Relaxed structures: Cmcm CsCuO(100) on P42/nmc HfO2(100)

1 cell of CsCuO(100) on 3 of HfO2(100), with [001] along [001]; the film is strained by +4.8% and +4.7% in the plane and −3.5% along its normal. The learned potential PET-MAD placed the film on the substrate, for up to three pairs of terminations. DFT then relaxed up to 6 Å on each side of the interface, with the rest of the substrate held and the rest of the film rigid, and the same atoms of each slab alone.

The interface (16 Cs, 16 Cu, 33 Hf and 82 O atoms), relaxed in r2SCAN+rVV10:
147
Lattice="0 5.1523 0 -10.6927 0 0 0 0 56" pbc="T T F"
O -8.911 0.911 7.476
O -5.347 0.911 7.476
O -1.782 0.911 7.476
O -8.912 3.343 7.542
O -5.348 3.343 7.542
O -1.783 3.343 7.542
Hf -7.129 2.046 7.817
Hf -3.565 2.046 7.817
Hf -0.001 2.046 7.817
Hf -8.91 4.676 9.081
Hf -5.346 4.676 9.081
Hf -1.782 4.676 9.081
O -10.692 0.693 9.328
O -7.127 0.693 9.328
O -3.563 0.693 9.328
O -7.129 3.313 9.375
O -3.565 3.313 9.375
O -0.001 3.313 9.375
O -8.912 4.135 11.142
O -5.348 4.135 11.142
O -1.784 4.135 11.142
O -8.91 1.568 11.298
O -5.346 1.568 11.298
O -1.782 1.568 11.298
Hf -10.691 2.522 11.308
Hf -7.126 2.522 11.308
Hf -3.562 2.522 11.308
Hf -8.911 0 12.981
Hf -5.346 0 12.981
Hf -1.782 0 12.981
O -7.128 1.038 12.981
O -3.564 1.038 12.981
O 0 1.038 12.981
O -7.128 3.615 12.981
O -3.564 3.615 12.981
O 0 3.615 12.981
O -8.911 1.538 14.763
O -5.346 1.538 14.763
O -1.782 1.538 14.763
Hf -7.128 2.576 14.763
Hf -3.564 2.576 14.763
Hf 0 2.576 14.763
O -8.911 4.114 14.763
O -5.346 4.114 14.763
O -1.782 4.114 14.763
Hf -8.911 0 16.545
Hf -5.346 0 16.545
Hf -1.782 0 16.545
O -7.128 1.038 16.545
O -3.564 1.038 16.545
O 0 1.038 16.545
O -7.128 3.615 16.545
O -3.564 3.615 16.545
O 0 3.615 16.545
O -8.911 1.538 18.327
O -5.346 1.538 18.327
O -1.782 1.538 18.327
Hf -7.128 2.576 18.327
Hf -3.564 2.576 18.327
Hf 0 2.576 18.327
O -8.911 4.114 18.327
O -5.346 4.114 18.327
O -1.782 4.114 18.327
Hf -8.911 0 20.109
Hf -5.346 0 20.109
Hf -1.782 0 20.109
O -7.128 1.038 20.109
O -3.564 1.038 20.109
O 0 1.038 20.109
O -7.128 3.615 20.109
O -3.564 3.615 20.109
O 0 3.615 20.109
O -8.928 1.55 21.827
O -5.347 1.58 21.758
O -1.767 1.554 21.823
Hf -10.691 2.546 21.823
Hf -7.138 2.506 21.779
Hf -3.558 2.508 21.778
O -8.927 4.12 21.946
O -5.347 4.141 21.926
O -1.769 4.122 21.95
O -7.101 0.738 23.675
O -3.592 0.727 23.668
O -7.088 3.359 23.676
O -3.611 3.35 23.68
O -10.689 3.329 23.775
O -0.013 0.689 23.897
Hf -8.931 4.706 23.985
Hf -5.353 4.687 23.952
Hf -1.764 4.701 23.979
Hf -3.588 2.042 25.192
Hf -7.139 2.071 25.201
Hf -10.682 2.082 25.468
O -1.862 3.345 25.506
O -8.823 3.368 25.516
O -8.797 0.905 25.596
O -5.349 0.909 25.611
O -1.921 0.885 25.633
O -5.348 3.373 25.58
O -10.69 2.178 27.501
Cs -2.226 4.355 28.116
Cs -6.256 4.84 28.215
Cu -9.698 0.884 28.353
Cu -9.719 3.463 28.397
O -8.893 4.756 29.336
O -5.315 0.494 30.973
Cu -4.039 1.782 30.953
Cs -7.544 2.617 31.048
O -2.771 3.075 31.033
Cu -4.064 4.345 31.064
Cs -0.677 0.49 31.169
O -10.678 0.319 33.942
Cs -6.089 0.369 33.941
Cu -9.399 1.618 33.943
O -8.117 2.914 33.944
Cs -2.014 2.855 33.944
Cu -9.397 4.193 33.943
O -5.331 0.319 36.839
Cs -0.742 0.369 36.838
Cu -4.053 1.618 36.84
Cs -7.361 2.855 36.841
O -2.771 2.914 36.841
Cu -4.051 4.193 36.839
O -10.678 0.319 39.736
Cs -6.089 0.369 39.735
Cu -9.399 1.618 39.737
O -8.117 2.914 39.738
Cs -2.014 2.855 39.738
Cu -9.397 4.193 39.736
O -5.331 0.319 42.633
Cs -0.742 0.369 42.632
Cu -4.053 1.618 42.633
Cs -7.361 2.855 42.635
O -2.771 2.914 42.635
Cu -4.051 4.193 42.633
Cs -6.141 0.337 45.469
Cs -1.965 2.905 45.472
O -10.685 0.332 45.65
Cu -9.403 1.621 45.659
O -8.12 2.908 45.654
Cu -9.402 4.198 45.653
O -5.336 0.35 48.269
Cu -4.054 1.638 48.275
O -2.774 2.926 48.275
Cu -4.056 4.214 48.274
Cs -1.004 0.349 48.467
Cs -7.106 2.896 48.465

The strained slab of Cmcm CsCuO(100) alone (16 Cs, 16 Cu and 16 O atoms), relaxed in r2SCAN+rVV10:
48
Lattice="0 5.1523 0 -10.6927 0 0 0 0 33.6" pbc="T T F"
Cs -6.346 0.327 6.621
Cs -1.768 2.889 6.632
O -10.688 0.354 6.835
Cu -9.405 1.64 6.826
O -8.125 2.93 6.82
Cu -9.407 4.217 6.826
O -5.347 0.318 9.432
Cu -4.068 1.608 9.434
O -2.784 2.892 9.446
Cu -4.063 4.184 9.438
Cs -0.806 0.279 9.623
Cs -7.324 2.886 9.617
O -10.681 0.27 12.454
Cs -6.091 0.321 12.453
Cu -9.402 1.569 12.455
Cs -2.017 2.807 12.457
O -8.12 2.866 12.457
Cu -9.4 4.145 12.455
O -5.334 0.27 15.351
Cs -0.745 0.321 15.35
Cu -4.056 1.569 15.352
Cs -7.363 2.807 15.353
O -2.773 2.866 15.353
Cu -4.054 4.145 15.351
O -10.681 0.27 18.248
Cs -6.091 0.321 18.247
Cu -9.402 1.569 18.249
Cu -9.4 4.145 18.248
Cs -2.017 2.807 18.25
O -8.12 2.866 18.25
O -5.334 0.27 21.145
Cs -0.745 0.321 21.144
Cu -4.056 1.569 21.145
Cs -7.363 2.807 21.147
O -2.773 2.866 21.147
Cu -4.054 4.145 21.145
Cs -6.144 0.288 23.981
Cs -1.968 2.857 23.984
O -10.688 0.284 24.162
Cu -9.406 1.572 24.171
O -8.123 2.86 24.166
Cu -9.404 4.149 24.165
O -5.339 0.302 26.781
Cu -4.057 1.59 26.787
O -2.777 2.878 26.788
Cu -4.059 4.166 26.786
Cs -1.007 0.3 26.979
Cs -7.109 2.848 26.977
